Relaxed structures from a DFT study of the aqueous cleavage of the Si-O bond of Si(OH)3-OPO(OH)2 (a cluster model of phosphosilicate glass) by HF; 3 further explicit waters

They can include metastable forms and fragments. Learned potentials proposed many of the starting structures.

The reactants' complex (1 F, 12 H, 10 O, 1 P and 1 Si atoms, singlet), relaxed in B3LYP-D4 in a continuum of water:
25
pbc="F F F"
O 1.478 1.843 0.583
P 0.999 0.975 -0.527
O 1.703 -0.412 -0.631
O 1.18 1.655 -1.914
O -0.548 0.699 -0.362
Si -1.679 -0.502 -0.411
O -1.56 -1.106 -1.928
O -1.384 -1.631 0.698
O -3.136 0.159 -0.11
F -0.109 -0.905 2.847
O 0.362 1.41 2.87
O 2.031 -1.752 1.504
O -0.06 0.38 -3.771
H 1.851 -0.942 0.247
H 0.709 1.185 -2.698
H -2.161 -1.802 -2.233
H -0.953 -1.376 1.559
H -3.502 0.816 -0.722
H 0.133 0.302 2.882
H 0.832 1.623 1.99
H 0.984 1.615 3.59
H 1.29 -1.487 2.101
H 2.846 -1.509 1.971
H -0.644 0.955 -4.29
H -0.66 -0.193 -3.244

The products' complex (1 F, 12 H, 10 O, 1 P and 1 Si atoms, singlet), relaxed in B3LYP-D4 in a continuum of water:
25
pbc="F F F"
O 0.611 -0.524 -1.85
P 1.854 -0.227 -1.077
O 3.171 -0.439 -1.92
O 2.032 -1.138 0.184
O 2.004 1.268 -0.655
Si -2.255 0.952 -0.156
O -1.832 2.152 0.848
O -2.017 -0.493 0.561
O -1.582 1.01 -1.63
F -3.828 1.195 -0.392
O -1.168 -2.446 -0.991
O 0.791 1.888 1.553
O 0.278 -0.736 2.054
H 3.158 -1.2 -2.527
H 1.333 -1.046 0.918
H -0.89 2.18 1.15
H -1.814 -1.281 -0.029
H -0.753 0.484 -1.778
H 1.55 1.551 0.212
H -1.75 -2.718 -1.718
H -0.471 -1.887 -1.408
H 0.716 1.012 2.001
H 1.246 2.484 2.169
H 0.241 -1.32 2.827
H -0.625 -0.724 1.654

An intermediate (1 F, 12 H, 10 O, 1 P and 1 Si atoms, singlet), relaxed in B3LYP-D4 in a continuum of water:
25
pbc="F F F"
O -1.835 -0.583 1.865
P -0.736 0.369 1.503
O 0.267 0.424 2.706
O -1.289 1.839 1.296
O 0.016 -0.008 0.218
Si 0.679 0.711 -1.281
O 2.178 0.834 -0.539
O -0.421 1.975 -1.134
O 0.253 -0.706 -2.068
F 1.298 1.376 -2.739
O -0.707 -3.006 -1.141
O 2.49 1.55 2.054
O -2.536 -2.524 0.474
H 1.143 0.915 2.511
H -1.085 2.147 0.363
H 2.866 1.2 -1.115
H -0.343 2.682 -1.791
H 0.489 -0.729 -3.007
H -2.253 -1.688 1.047
H 0.018 -3.476 -0.699
H -0.318 -2.145 -1.466
H 2.448 1.345 1.084
H 2.467 2.517 2.116
H -1.754 -2.733 -0.221
H -3.333 -2.288 -0.032

An intermediate (1 F, 12 H, 10 O, 1 P and 1 Si atoms, singlet), relaxed in B3LYP-D4 in a continuum of water:
25
pbc="F F F"
O -3.285 -0.131 0.786
P -1.945 -0.951 0.814
O -2.156 -2.32 0.274
O -1.446 -0.984 2.321
O -0.905 -0.127 0.031
Si 0.615 0.737 0.146
O 0.685 0.443 1.789
O 1.248 -0.454 -0.939
O -0.151 2.096 -0.445
F 2.135 1.475 0.12
O 3.636 -0.656 -1.812
O -2.755 2.399 0.484
O -0.037 -2.566 -1.508
H 3.817 -0.051 -2.55
H -0.6 -0.463 2.416
H 1.473 0.751 2.261
H 2.221 -0.48 -1.265
H 0.416 2.872 -0.561
H 0.724 -1.323 -1.179
H 4.311 -0.447 -1.146
H -3.136 0.876 0.727
H -2.713 2.9 1.313
H -1.827 2.378 0.146
H 0.488 -3.362 -1.327
H -0.812 -2.612 -0.894
